Relaxed point defects in Bi6MoO12 (R-3)

Each is one defect in a periodic cell, named by the atoms that it adds and removes. Nearby atoms may have rearranged, and its site needn't be the most stable one. Unless it was free, the lattice is the bulk crystal's, which may come from another functional.

One interstitial Cl atom (Bi24ClMo4O48, charge -1), loosely relaxed in r2SCAN:
77
Lattice="-5.2037 9.0131 0 5.2037 9.0131 0 0 6.0087 -12.4721" pbc="T T T"
Mo -0.002 6.008 -12.423
Bi 0.707 9.811 -12.447
Bi -2.25 12.501 -12.435
Bi 1.559 13.73 -12.443
O -1.287 10.578 -12.054
O 1.892 11.608 -12.078
O -0.593 13.864 -12.075
O 3.68 15.546 -11.485
O -3.991 16.074 -11.502
O 0.3 22.449 -11.479
O 1.521 17.532 -10.451
O -1.174 16.961 -10.449
O -0.335 19.605 -10.437
O 0.445 10.064 -9.864
O -1.878 12.579 -9.875
O 1.413 13.345 -9.896
Bi -1.597 10.364 -9.475
Bi 2.22 11.46 -9.473
Bi -0.635 14.214 -9.457
Mo 0.025 18.025 -9.356
Bi 1.896 7.893 -9.278
Bi -4.545 12.501 -9.279
Bi 2.663 15.678 -9.276
Cl 0 6.047 -8.991
O 3.871 12.674 -8.576
O -2.499 15.074 -8.585
O -1.472 8.334 -8.548
O 0.602 16.548 -8.271
O -1.566 18.222 -8.259
O 0.986 19.291 -8.281
O -1.1 10.836 -7.303
O 1.547 11.653 -7.324
O -0.471 13.553 -7.301
O 1.284 7.666 -6.898
O -4.464 13.107 -6.853
O 3.153 15.289 -6.857
Bi -0.907 8.238 -6.431
Bi 3.702 13.123 -6.421
Bi -2.846 14.688 -6.437
Mo -0.002 12.007 -6.221
Bi 2.907 9.419 -6.087
Bi -3.675 10.798 -6.09
Bi 0.782 15.81 -6.079
O -3.282 8.636 -5.783
O 4.588 10.832 -5.77
O -1.299 16.528 -5.758
O 0.474 10.498 -5.133
O -1.553 12.362 -5.126
O 1.086 13.188 -5.141
O -1.106 4.88 -4.161
O 1.545 5.65 -4.162
O -0.438 7.558 -4.135
O 3.277 9.364 -3.672
O -3.918 10.501 -3.696
O 0.64 16.167 -3.692
Mo -0.002 6.012 -3.208
Bi -2.926 8.557 -3.185
Bi 4.455 11.204 -3.198
Bi -1.55 16.257 -3.174
Bi 0.774 9.791 -3.01
Bi -2.286 12.434 -3.007
Bi 1.529 13.79 -3.02
O -1.285 10.499 -2.575
O 1.946 11.655 -2.591
O -0.647 13.864 -2.594
O 0.46 4.432 -2.043
O -1.598 6.405 -2.033
O 1.165 7.222 -2.049
O -0.463 1.556 -1.156
O -3.626 8.621 -1.155
O 4.078 7.82 -1.138
O 0.663 10.199 -0.558
O -1.9 12.345 -0.55
O 1.248 13.501 -0.567
Bi -1.503 10.222 -0.169
Bi 2.297 11.611 -0.19
Bi -0.789 14.209 -0.167

One interstitial Cl atom (Bi24ClMo4O48, charge +1), loosely relaxed in r2SCAN:
77
Lattice="-5.2037 9.0131 0 5.2037 9.0131 0 0 6.0087 -12.4721" pbc="T T T"
Bi -2.267 12.394 -12.281
Bi 1.487 13.71 -12.322
Bi 0.855 9.677 -12.096
O -0.648 13.847 -11.986
O 1.907 11.601 -11.942
O -1.246 10.468 -11.746
O 3.615 15.247 -11.462
O -4.064 16.193 -11.417
O 0.501 22.515 -11.373
O -1.113 16.899 -10.449
O 1.555 17.762 -10.421
O -0.506 19.609 -10.409
O 1.27 13.486 -9.961
O 0.673 10.144 -9.764
O -1.887 12.399 -9.847
Bi -1.508 10.308 -9.49
Bi 2.343 11.59 -9.389
Bi -0.749 14.251 -9.398
Bi 2.862 15.377 -9.377
Bi 1.571 7.691 -9.318
Mo -0.016 18.046 -9.348
Bi -4.455 12.804 -9.246
O -0.617 7.726 -9.098
O 3.888 13.49 -8.826
O -3.238 14.62 -8.802
O 0.419 16.503 -8.325
O -1.59 18.418 -8.264
O 1.049 19.226 -8.238
O -0.808 11.009 -7.335
O 1.791 11.889 -7.269
O -0.393 13.722 -7.299
O 3.118 15.436 -7.004
Bi -0.958 8.315 -6.876
O 1.068 7.483 -6.806
O -4.599 13.169 -6.823
Bi 3.585 13.283 -6.366
Bi -3.044 14.635 -6.358
Bi 2.882 9.442 -6.17
Mo 0.069 12.147 -6.177
Bi 0.727 15.87 -6.168
Bi -3.802 10.822 -6.131
O -3.338 8.727 -5.745
O 4.481 10.877 -5.728
O -1.378 16.536 -5.748
O 1.242 13.471 -5.184
O -1.429 12.51 -5.144
O 0.678 10.818 -5.03
O -0.624 8.564 -4.592
Cl -0.975 6.916 -4.413
O 1.509 5.422 -4.117
O -1.081 4.645 -4.006
O -3.972 10.582 -3.672
O 0.598 16.259 -3.676
O 3.253 9.337 -3.635
Bi -3.028 8.726 -3.259
Bi -1.505 16.234 -3.264
Bi 4.361 11.15 -3.18
Bi 0.809 9.91 -2.989
Bi -2.17 12.432 -2.992
Bi 1.57 13.853 -3.02
Mo 0.196 5.534 -2.76
O 1.945 11.742 -2.555
O -0.584 13.87 -2.57
O -1.228 10.543 -2.546
O 1.09 6.98 -2.052
O 0.722 4.063 -1.889
O -1.346 5.917 -1.759
O -0.465 1.503 -1.051
O 4.163 7.793 -1.145
O -3.635 8.629 -1.1
O 0.663 10.182 -0.463
O -1.931 12.361 -0.483
O 1.287 13.523 -0.446
Bi -1.493 10.228 -0.089
Bi 2.261 11.616 -0.066
Bi -0.774 14.19 -0.07
Mo -0.007 17.962 -0.058

One interstitial Cl atom (Bi24ClMo4O48, atomic moments summing to 0.9 μB), loosely relaxed in r2SCAN:
77
Lattice="-5.2037 9.0131 0 5.2037 9.0131 0 0 6.0087 -12.4721" pbc="T T T"
Bi 0.733 9.808 -12.463
Mo -0.009 6.008 -12.435
Bi -2.236 12.483 -12.437
Bi 1.562 13.733 -12.442
O -1.251 10.581 -12.005
O 1.91 11.605 -11.959
O -0.586 13.85 -12.037
O 3.664 15.549 -11.487
O -3.997 16.067 -11.499
O 0.297 22.444 -11.498
O -1.175 16.943 -10.453
O 1.511 17.561 -10.464
O -0.379 19.617 -10.454
O 0.537 10.079 -9.767
O -1.914 12.574 -9.85
O 1.418 13.379 -9.838
Bi -0.658 14.224 -9.452
Bi -1.564 10.377 -9.432
Bi 2.187 11.502 -9.418
Mo 0.007 18.035 -9.377
Bi 1.887 7.864 -9.29
Bi -4.514 12.493 -9.325
Bi 2.648 15.71 -9.306
Cl -0.047 6.015 -8.996
O -1.441 8.333 -8.568
O 3.876 12.591 -8.592
O -2.533 15.025 -8.603
O 0.556 16.585 -8.274
O -1.616 18.288 -8.31
O 1.03 19.306 -8.329
O -1.097 10.824 -7.29
O 1.583 11.648 -7.303
O -0.466 13.533 -7.314
O 1.271 7.635 -6.911
O -4.48 13.116 -6.871
O 3.146 15.293 -6.859
Bi -0.912 8.221 -6.432
Bi 3.71 13.133 -6.402
Bi -2.87 14.69 -6.431
Mo -0.01 12.023 -6.195
Bi 2.894 9.427 -6.106
Bi -3.684 10.798 -6.109
Bi 0.774 15.815 -6.079
O -3.285 8.642 -5.802
O 4.576 10.838 -5.79
O -1.309 16.526 -5.778
O 0.482 10.502 -5.135
O -1.546 12.359 -5.126
O 1.086 13.191 -5.143
O -1.091 4.863 -4.17
O 1.55 5.65 -4.167
O -0.429 7.548 -4.131
O 3.274 9.367 -3.684
O -3.917 10.498 -3.711
O 0.638 16.171 -3.709
Mo 0.002 6.011 -3.207
Bi -2.934 8.566 -3.195
Bi 4.455 11.194 -3.204
Bi -1.549 16.262 -3.188
Bi 0.783 9.798 -3.016
Bi -2.284 12.432 -2.998
Bi 1.525 13.793 -3.011
O -1.279 10.496 -2.572
O 1.945 11.659 -2.587
O -0.645 13.863 -2.6
O 0.497 4.426 -2.036
O -1.58 6.375 -2.028
O 1.169 7.203 -2.032
O -0.459 1.573 -1.15
O -3.641 8.63 -1.166
O 4.067 7.838 -1.148
O 0.679 10.179 -0.552
O -1.908 12.344 -0.558
O 1.261 13.517 -0.565
Bi -1.498 10.217 -0.177
Bi 2.306 11.609 -0.197
Bi -0.787 14.217 -0.169

One interstitial Mg atom (Bi24MgMo4O48, charge +2), loosely relaxed in r2SCAN:
77
Lattice="-5.2037 9.0131 0 5.2037 9.0131 0 0 6.0087 -12.4721" pbc="T T T"
Bi 0.801 9.817 -12.375
Bi -2.234 12.398 -12.374
Bi 1.504 13.765 -12.375
O -1.246 10.51 -11.878
O 1.898 11.647 -11.877
O -0.624 13.82 -11.931
O 3.617 15.381 -11.479
O -4.073 16.168 -11.468
O 0.461 22.445 -11.48
O -1.104 16.873 -10.469
O 1.578 17.612 -10.474
O -0.42 19.6 -10.437
O 0.7 10.139 -9.801
O -1.917 12.327 -9.825
O 1.273 13.54 -9.84
Bi 2.271 11.613 -9.465
Bi -4.436 12.685 -9.472
Bi 2.871 15.484 -9.469
Bi 1.63 7.789 -9.442
Bi -1.47 10.235 -9.426
Bi -0.786 14.176 -9.399
Mo 0.025 17.996 -9.353
O -0.521 7.63 -8.891
O 4.073 13.697 -8.885
O -3.464 14.646 -8.903
O 0.434 16.469 -8.311
O -1.515 18.399 -8.281
O 1.165 19.134 -8.318
Mg 0.04 5.971 -7.809
O -1.144 10.929 -7.296
O 1.494 11.651 -7.327
O -0.437 13.631 -7.277
O 0.567 4.313 -6.721
O -1.653 6.324 -6.698
O 1.18 7.297 -6.747
Bi -0.735 8.248 -6.154
Bi 2.982 9.362 -6.17
Bi -3.696 10.742 -6.177
Mo 0.016 12.009 -6.248
Bi 0.805 15.811 -6.176
Bi 3.636 13.184 -6.131
Bi -2.795 14.477 -6.146
O -3.213 8.65 -5.773
O 4.535 10.842 -5.785
O -1.234 16.47 -5.776
O -1.634 12.453 -5.157
O 1.106 13.23 -5.157
O 0.407 10.549 -5.114
O -1.104 4.792 -4.121
O 1.592 5.589 -4.13
O -0.435 7.55 -4.134
O 3.331 9.329 -3.696
O -3.928 10.461 -3.72
O 0.658 16.17 -3.706
Bi -2.928 8.581 -3.254
Bi 4.44 11.142 -3.224
Bi -1.469 16.238 -3.21
Mo 0.031 5.987 -3.042
Bi 0.791 9.836 -2.993
Bi -2.26 12.407 -3.031
Bi 1.504 13.772 -3.023
O -1.256 10.502 -2.597
O 1.946 11.654 -2.635
O -0.644 13.831 -2.604
O 0.484 4.472 -1.986
O -1.521 6.344 -1.998
O 1.122 7.154 -2.016
O -0.442 1.512 -1.12
O 4.123 7.831 -1.127
O -3.649 8.637 -1.141
O 0.671 10.15 -0.547
O -1.927 12.342 -0.482
O 1.274 13.485 -0.524
Bi -1.481 10.23 -0.119
Bi 2.289 11.589 -0.12
Bi -0.766 14.161 -0.105
Mo 0.029 18.003 -0.087

One interstitial Mg atom (Bi24MgMo4O48), loosely relaxed in r2SCAN:
77
Lattice="-5.2037 9.0131 0 5.2037 9.0131 0 0 6.0087 -12.4721" pbc="T T T"
Bi 0.699 10.314 -12.3
Bi -2.461 12.4 -12.258
Bi 1.078 13.368 -12.272
O -1.442 10.318 -11.777
O -1.006 14.01 -11.803
O 2.8 11.914 -11.469
O 3.901 15.397 -11.386
O -3.948 16.207 -11.391
O -4.45 13.343 -11.311
Mg 3.976 13.445 -11.32
O -1.058 16.7 -10.359
O 1.706 17.461 -10.401
O -0.305 19.314 -10.442
O 0.654 10.316 -9.902
O -2.011 12.335 -9.92
O 1.166 13.355 -9.812
Bi -1.528 10.224 -9.447
Bi 2.342 11.593 -9.306
O 3.992 13.522 -9.281
Bi -0.785 14.261 -9.327
Bi 2.948 15.549 -9.266
Mo 0.049 17.942 -9.299
Bi 1.567 7.809 -9.205
Bi -4.284 12.82 -9.168
O -0.595 7.898 -8.91
O -3.27 14.704 -8.805
O 0.557 16.242 -8.294
O 1.174 18.963 -8.235
O -1.436 18.201 -8.146
O -1.254 10.965 -7.269
O 1.377 11.633 -7.219
O -0.545 13.662 -7.177
O 3.34 15.385 -6.901
O 0.565 4.251 -6.753
O 1.302 7.565 -6.798
Bi -0.79 8.228 -6.367
Bi 3.662 13.27 -6.324
Bi -2.95 14.606 -6.262
Mo -0.084 12.004 -6.176
Bi 0.764 15.739 -6.153
Bi -3.635 10.777 -6.085
Bi 2.963 9.338 -6.033
O -3.223 8.639 -5.694
O 4.511 10.911 -5.712
O -1.247 16.469 -5.642
O 0.299 10.544 -5.069
O -1.783 12.399 -5.119
O 0.98 13.252 -5.121
O -1.305 4.734 -4.273
O 1.355 5.692 -4.279
O -0.684 7.556 -4.316
O -3.893 10.555 -3.766
O 3.424 9.326 -3.611
O 0.693 16.163 -3.566
Bi 4.418 11.291 -3.386
Bi -2.818 8.558 -3.333
Mo -0.106 6.05 -3.116
Bi -2.329 12.385 -3.007
Bi 1.563 13.727 -3.05
Bi -1.376 16.286 -3.037
Bi 0.74 9.866 -2.926
O 2.016 11.599 -2.785
O -1.312 10.515 -2.638
O -0.624 13.749 -2.604
O -1.681 6.495 -2.159
O 0.196 4.523 -2.111
O 0.982 7.155 -2.132
O -0.279 1.671 -1.151
O -3.507 8.709 -1.082
O -0.898 16.88 -0.93
O 0.576 10.264 -0.622
O 1.412 13.271 -0.555
O -1.981 12.345 -0.491
Mo -4.965 9.317 -0.16
Bi -0.638 13.924 -0.226
Bi -1.518 10.23 -0.018
Bi 2.348 11.428 -0.023

One interstitial Mg atom (Bi24MgMo4O48, charge +1, atomic moments summing to 0.9 μB), loosely relaxed in r2SCAN:
77
Lattice="-5.2037 9.0131 0 5.2037 9.0131 0 0 6.0087 -12.4721" pbc="T T T"
Bi 1.294 13.897 -12.432
Bi 0.731 9.724 -12.337
Bi -2.387 12.335 -12.274
O -0.756 13.78 -11.951
O -1.352 10.321 -11.877
O 2.467 12.03 -11.693
O 1.179 7.547 -11.413
O 3.823 15.362 -11.359
Mg 3.942 13.386 -11.321
O -4.502 13.459 -11.317
O -1.049 16.652 -10.387
O 1.658 17.481 -10.427
O -0.408 19.326 -10.442
O 0.627 10.242 -9.955
O -2.012 12.308 -9.95
O 1.243 13.521 -9.784
Bi -1.533 10.198 -9.459
Bi 2.25 11.633 -9.428
O 3.974 13.475 -9.283
Bi -0.733 14.296 -9.328
Mo 0.039 17.956 -9.326
Bi 1.55 7.83 -9.182
Bi -4.267 12.872 -9.193
Bi 2.947 15.513 -9.229
O -0.594 7.89 -8.851
O -3.273 14.731 -8.79
O 0.499 16.217 -8.307
O -1.441 18.204 -8.171
O 1.175 18.935 -8.247
O -1.199 10.982 -7.33
O 1.409 11.712 -7.296
O -0.545 13.694 -7.186
O 3.358 15.35 -6.839
O 1.288 7.567 -6.717
O -4.626 13.26 -6.746
Bi -0.782 8.197 -6.311
Bi 3.691 13.253 -6.272
Mo -0.06 12.024 -6.244
Bi -2.962 14.63 -6.244
Bi 0.737 15.729 -6.161
Bi 2.994 9.35 -6.061
Bi -3.66 10.763 -6.09
O -3.25 8.626 -5.653
O 4.552 10.884 -5.71
O -1.244 16.492 -5.659
O 0.34 10.557 -5.129
O -1.739 12.386 -5.144
O 1.015 13.248 -5.137
O -1.24 4.758 -4.208
O 1.364 5.743 -4.223
O -0.668 7.589 -4.213
O -3.889 10.546 -3.742
O 3.412 9.327 -3.595
O 0.676 16.127 -3.531
Bi -2.841 8.521 -3.331
Bi 4.43 11.241 -3.279
Bi -2.325 12.352 -3.075
Bi 1.558 13.734 -3.073
Mo -0.091 5.989 -3.048
Bi 0.74 9.857 -3.044
Bi -1.409 16.284 -3.039
O 1.976 11.605 -2.709
O -1.279 10.518 -2.626
O -0.616 13.697 -2.551
O -1.674 6.411 -2.105
O 0.292 4.501 -2.049
O 0.985 7.164 -1.987
O -0.25 1.839 -1.042
O 4.178 7.888 -0.971
O -3.537 8.72 -1.004
O 0.596 10.152 -0.59
O -1.986 12.27 -0.454
O 1.35 13.312 -0.5
Bi -0.702 13.929 -0.254
Mo -4.984 9.258 -0.082
Bi 2.354 11.479 -0.052
Bi -1.535 10.185 -0.021

One interstitial F atom (Bi24FMo4O48, charge -1), loosely relaxed in r2SCAN:
77
Lattice="-5.2037 9.0131 0 5.2037 9.0131 0 0 6.0087 -12.4721" pbc="T T T"
Bi 0.713 9.762 -12.405
Bi 1.511 13.753 -12.358
Bi -2.252 12.415 -12.33
O -1.351 10.473 -11.924
O 1.788 11.632 -11.93
O -0.611 13.794 -11.916
O -3.948 16.474 -11.469
O -4.321 13.82 -11.375
O 3.881 15.502 -11.324
F 3.867 12.714 -10.906
O -0.555 19.195 -10.568
O 1.548 17.479 -10.439
O -1.166 16.586 -10.328
O 0.608 10.182 -9.876
O -1.973 12.353 -9.894
O 1.283 13.523 -9.827
Bi 2.258 11.631 -9.555
Bi -1.523 10.244 -9.454
Bi -4.491 12.946 -9.362
Bi -0.78 14.218 -9.398
Mo -0.002 17.918 -9.351
Bi 1.551 7.814 -9.298
Bi 2.956 15.497 -9.212
O -0.628 7.882 -8.775
O -3.329 14.69 -8.82
O 4.001 13.676 -8.595
O 0.51 16.306 -8.282
O 1.043 19.077 -8.332
O -1.521 18.198 -8.205
O -1.115 10.847 -7.338
O 1.508 11.683 -7.316
O -0.489 13.561 -7.256
O 1.276 7.499 -6.692
O -4.542 13.167 -6.663
O 3.234 15.43 -6.688
Bi -0.738 8.217 -6.293
Mo 0.013 11.995 -6.261
Bi 3.718 13.294 -6.347
Bi -2.932 14.59 -6.281
Bi -3.713 10.779 -6.177
Bi 2.94 9.392 -6.128
Bi 0.798 15.811 -6.138
O -3.337 8.66 -5.754
O 4.539 10.85 -5.766
O -1.259 16.533 -5.603
O -1.675 12.331 -5.191
O 0.421 10.479 -5.147
O 1.034 13.17 -5.103
O -1.033 4.932 -4.23
O 1.662 5.701 -4.159
O -0.398 7.599 -4.164
O -3.936 10.528 -3.748
O 3.332 9.376 -3.605
O 0.678 16.175 -3.577
Bi -2.913 8.636 -3.234
Bi 4.43 11.225 -3.231
Bi -1.476 16.269 -3.221
Mo 0.018 6.021 -3.092
Bi -2.295 12.412 -3.106
Bi 0.736 9.826 -2.998
Bi 1.48 13.759 -3.024
O -1.295 10.517 -2.63
O 1.93 11.653 -2.621
O -0.645 13.802 -2.643
O 0.461 4.462 -2.093
O -1.469 6.4 -1.999
O 1.173 7.188 -1.994
O -0.408 1.648 -1.112
O 4.279 7.944 -1.053
O -3.528 8.861 -1.149
O 0.623 10.137 -0.558
O -2.036 12.302 -0.496
O 1.206 13.429 -0.498
Bi 2.217 11.557 -0.093
Bi -0.864 14.093 -0.127
Mo -5.142 9.099 -0.022
Bi -1.604 10.198 -0.025

One interstitial F atom (Bi24FMo4O48, charge +1), loosely relaxed in r2SCAN:
77
Lattice="-5.2037 9.0131 0 5.2037 9.0131 0 0 6.0087 -12.4721" pbc="T T T"
Bi 0.868 9.843 -12.401
Bi 1.571 13.749 -12.404
Mo 0.034 23.935 -12.4
Bi -2.205 12.455 -12.348
O 1.992 11.643 -11.992
O -0.579 13.886 -11.975
O -1.173 10.563 -11.894
O 0.408 22.279 -11.49
O -4.023 15.948 -11.439
O 3.721 15.254 -11.349
O 1.099 18.2 -10.626
O -1.313 17.012 -10.397
O -1.047 19.887 -10.274
O 1.408 13.268 -9.851
O 0.787 10.181 -9.795
O -1.805 12.473 -9.839
Bi -1.388 10.322 -9.47
Bi -0.656 14.208 -9.443
Bi 2.363 11.499 -9.275
Mo -0.166 18.065 -9.348
F 0.075 5.916 -9.151
Bi 1.594 7.709 -9.186
Bi -4.448 12.743 -9.154
Bi 3.108 15.274 -9.153
O -0.921 8.146 -8.714
O 3.781 13.053 -8.652
O -2.699 14.771 -8.65
O 0.443 16.738 -8.337
O -1.905 18.453 -8.315
O 0.724 19.47 -8.251
O -0.887 10.817 -7.339
O -0.342 13.504 -7.328
O 1.848 11.583 -7.233
O 1.225 7.471 -6.872
O -4.517 13.185 -6.86
O 3.379 15.3 -6.837
Bi -0.843 8.221 -6.441
Bi -2.849 14.636 -6.368
Bi 3.688 13.155 -6.262
Mo -0.038 12.041 -6.153
Bi 2.818 9.457 -6.112
Bi -3.797 10.758 -6.142
Bi 0.727 15.851 -6.048
O -3.309 8.66 -5.908
O -1.306 16.521 -5.871
O 4.508 10.841 -5.659
O -1.501 12.363 -5.185
O 1.158 13.191 -5.158
O 0.531 10.513 -5.093
O -0.376 7.469 -4.184
O -0.994 4.787 -4.105
O 1.649 5.607 -4.125
O 0.621 16.156 -3.789
O -3.985 10.403 -3.669
O 3.204 9.339 -3.599
Mo 0.04 6.011 -3.17
Bi -2.94 8.575 -3.188
Bi 4.414 11.097 -3.155
Bi -1.635 16.199 -3.155
Bi 0.768 9.813 -2.982
Bi 1.461 13.823 -2.996
Bi -2.368 12.441 -2.885
O -0.687 13.874 -2.62
O -1.351 10.388 -2.52
O 1.887 11.685 -2.504
O 1.25 7.216 -2.051
O 0.694 4.351 -2.007
O -1.36 6.288 -1.927
O -3.624 8.497 -1.152
O 4.045 7.534 -1.051
O 4.674 10.266 -1.122
O -2.013 12.319 -0.632
O 1.336 13.635 -0.624
O 0.614 10.272 -0.467
Bi 2.188 11.724 -0.169
Bi -1.536 10.208 -0.149
Bi -0.808 14.373 -0.085

One interstitial F atom (Bi24FMo4O48, atomic moments summing to 0.9 μB), loosely relaxed in r2SCAN:
77
Lattice="-5.2037 9.0131 0 5.2037 9.0131 0 0 6.0087 -12.4721" pbc="T T T"
Bi 0.813 9.832 -12.388
Bi 1.565 13.754 -12.399
Mo 0.023 23.954 -12.421
Bi -2.207 12.455 -12.342
O 1.944 11.635 -11.972
O -0.587 13.877 -12.013
O -1.24 10.525 -11.942
O 0.385 22.301 -11.493
O 3.717 15.3 -11.356
O -4.022 15.962 -11.439
O -1.251 17.079 -10.455
O 1.295 17.999 -10.534
O -0.72 19.904 -10.275
O -1.802 12.462 -9.88
O 1.406 13.394 -9.869
O 0.632 10.163 -9.841
Bi -0.67 14.211 -9.461
Bi -1.474 10.293 -9.441
Mo -0.101 18.041 -9.353
Bi 2.294 11.508 -9.335
Bi -4.562 12.615 -9.252
F 0.098 5.913 -9.168
Bi 1.551 7.718 -9.179
Bi 3.102 15.278 -9.156
O -0.913 8.153 -8.666
O 3.768 13.082 -8.65
O -2.638 14.869 -8.613
O 0.426 16.688 -8.302
O -1.821 18.41 -8.31
O 0.842 19.422 -8.238
O -0.98 10.822 -7.316
O -0.354 13.5 -7.349
O 1.742 11.587 -7.223
O 1.215 7.473 -6.862
O -4.536 13.157 -6.84
O 3.38 15.303 -6.803
Bi -0.84 8.231 -6.402
Bi -2.866 14.61 -6.388
Bi 3.69 13.157 -6.263
Mo -0.013 12.028 -6.188
Bi 2.842 9.459 -6.139
Bi -3.758 10.781 -6.133
Bi 0.716 15.842 -6.05
O -3.317 8.653 -5.871
O -1.317 16.523 -5.824
O 4.527 10.831 -5.683
O -1.47 12.366 -5.16
O 0.516 10.497 -5.098
O 1.144 13.216 -5.138
O -0.371 7.471 -4.173
O -1.008 4.798 -4.121
O 1.645 5.597 -4.125
O 0.627 16.157 -3.773
O 3.21 9.351 -3.596
O -3.985 10.408 -3.649
Mo 0.046 6.001 -3.157
Bi -2.942 8.568 -3.193
Bi 4.415 11.125 -3.162
Bi -1.634 16.21 -3.159
Bi 0.765 9.815 -2.999
Bi 1.452 13.808 -3.008
Bi -2.35 12.455 -2.914
O -0.684 13.874 -2.632
O -1.339 10.431 -2.527
O 1.87 11.682 -2.531
O 0.649 4.351 -2.007
O 1.257 7.19 -2.046
O -1.369 6.299 -1.934
O -3.626 8.515 -1.151
O 4.06 7.626 -1.071
O 4.702 10.342 -1.113
O -1.991 12.347 -0.621
O 1.257 13.58 -0.55
O 0.617 10.251 -0.466
Bi -1.535 10.236 -0.158
Bi 2.208 11.695 -0.151
Bi -0.807 14.344 -0.066

One interstitial S atom (Bi24Mo4O48S, charge -2), loosely relaxed in r2SCAN:
77
Lattice="-5.2037 9.0131 0 5.2037 9.0131 0 0 6.0087 -12.4721" pbc="T T T"
Bi 0.743 9.745 -12.353
O -0.66 13.953 -12.395
Bi -2.217 12.452 -12.344
O -1.333 10.455 -11.979
O 1.549 11.759 -11.836
O -4.56 13.511 -11.538
O 3.696 15.404 -11.52
O -4.054 16.205 -11.437
O -0.157 19.213 -10.582
O 1.307 14.165 -10.379
O -0.911 16.67 -10.389
O 1.918 17.491 -10.354
O -1.823 12.576 -10.088
O 0.576 9.866 -10.017
Bi 1.195 11.932 -9.589
Bi -1.742 10.158 -9.407
Bi -0.743 14.541 -9.371
Bi -4.177 13.123 -9.344
Bi 3.016 15.428 -9.342
Mo 0.044 17.949 -9.312
O -0.022 5.968 -9.167
S 3.617 12.427 -9.226
Bi 1.245 7.686 -9.146
O -0.944 8.259 -8.563
O -2.802 14.767 -8.613
O 0.606 16.303 -8.271
O 1.27 19.062 -8.307
O -1.329 18.255 -8.216
O -1.273 10.893 -7.256
O -0.323 13.517 -7.302
O 1.397 11.402 -7.177
O -4.583 13.208 -6.845
O 1.173 7.435 -6.693
O 3.27 15.302 -6.707
Bi -0.869 8.174 -6.279
Bi 3.699 13.146 -6.327
Bi -2.927 14.58 -6.263
Bi -3.668 10.801 -6.186
Mo -0.036 11.981 -6.201
Bi 2.927 9.387 -6.068
Bi 0.833 15.791 -6.141
O -3.33 8.66 -5.77
O 4.529 10.846 -5.747
O -1.239 16.505 -5.749
O -1.704 12.341 -5.123
O 0.323 10.398 -5.035
O 0.946 13.115 -5.048
O -1.161 4.507 -4.212
O 1.537 5.326 -4.192
O -0.494 7.221 -4.233
O 3.184 9.323 -3.736
O -3.879 10.565 -3.726
O 0.66 16.254 -3.616
Bi -2.922 8.668 -3.239
Bi 4.44 11.299 -3.248
Bi -1.469 16.247 -3.222
Mo -0.018 5.866 -3.093
Bi 0.762 9.866 -2.996
Bi -2.36 12.49 -3.044
Bi 1.478 13.771 -2.97
O 1.907 11.649 -2.667
O -1.278 10.541 -2.485
O -0.688 13.919 -2.496
O 0.404 4.166 -2.13
O -1.556 6.091 -2.066
O 1.137 6.864 -2.117
O -3.515 8.802 -1.176
O -0.957 16.862 -1.181
O -0.404 1.559 -1.11
O 1.212 13.453 -0.56
O 0.659 10.247 -0.484
O -1.979 12.434 -0.371
Mo -5.149 9.063 -0.054
Bi -1.52 10.248 -0.133
Bi 1.5 7.909 -0.029
Bi 2.329 11.606 -0.036
Bi -0.763 14.171 -0.035

One interstitial S atom (Bi24Mo4O48S), loosely relaxed in r2SCAN:
77
Lattice="-5.2037 9.0131 0 5.2037 9.0131 0 0 6.0087 -12.4721" pbc="T T T"
Bi 1.454 13.713 -12.352
Bi -2.289 12.385 -12.268
Bi 0.833 9.674 -12.187
O 1.862 11.61 -11.962
O -0.661 13.845 -11.983
O -1.279 10.434 -11.727
O 3.682 15.246 -11.473
O -4.037 16.22 -11.426
O 0.532 22.489 -11.371
O -1.141 16.888 -10.437
O 1.528 17.768 -10.436
O -0.541 19.609 -10.401
O 1.267 13.484 -9.972
O 0.67 10.113 -9.785
O -1.859 12.361 -9.818
Bi -1.493 10.26 -9.476
Bi 2.329 11.579 -9.417
Bi -0.761 14.232 -9.398
Bi 2.851 15.351 -9.401
Bi 1.582 7.699 -9.329
Bi -4.462 12.806 -9.251
Mo -0.019 18.033 -9.342
O -0.619 7.687 -9.019
O 3.881 13.467 -8.887
O -3.233 14.615 -8.836
O 0.408 16.49 -8.333
O -1.604 18.402 -8.255
O 1.034 19.201 -8.239
O -0.815 10.957 -7.295
O 1.759 11.884 -7.289
O -0.386 13.707 -7.298
O 2.998 15.33 -7.089
O 1.156 7.468 -6.784
Bi -0.928 8.133 -6.768
O -4.625 13.204 -6.818
Bi 3.555 13.264 -6.339
Bi -3.012 14.598 -6.344
Bi 2.886 9.413 -6.159
Mo 0.069 12.117 -6.191
Bi 0.737 15.844 -6.154
Bi -3.781 10.824 -6.134
O -3.352 8.733 -5.736
O 4.5 10.85 -5.728
O -1.387 16.512 -5.732
O 1.261 13.509 -5.184
O -1.42 12.506 -5.143
O 0.736 10.878 -5.004
S -1.03 7.059 -4.395
O -0.67 8.692 -4.403
O 1.559 5.439 -4.136
O -1.086 4.606 -4.037
O -3.93 10.658 -3.725
O 0.59 16.274 -3.691
O 3.269 9.343 -3.645
Bi -3.015 8.737 -3.288
Bi -1.51 16.242 -3.274
Bi 4.39 11.184 -3.208
Bi 0.806 9.926 -2.974
Bi -2.179 12.47 -2.992
Bi 1.59 13.889 -3.039
Mo 0.153 5.598 -2.844
O -0.568 13.889 -2.556
O -1.197 10.614 -2.488
O 1.967 11.788 -2.525
O 1.058 7.036 -2.091
O 0.694 4.072 -1.972
O -1.329 5.873 -1.718
O -1.007 16.809 -1.156
O -0.383 1.48 -1.088
O -3.575 8.567 -1.057
O -1.964 12.381 -0.454
O 0.66 10.182 -0.423
O 1.269 13.528 -0.403
Bi -1.511 10.238 -0.088
Bi 2.256 11.633 -0.083
Bi -0.779 14.201 -0.06
Mo 0.025 17.954 -0.079
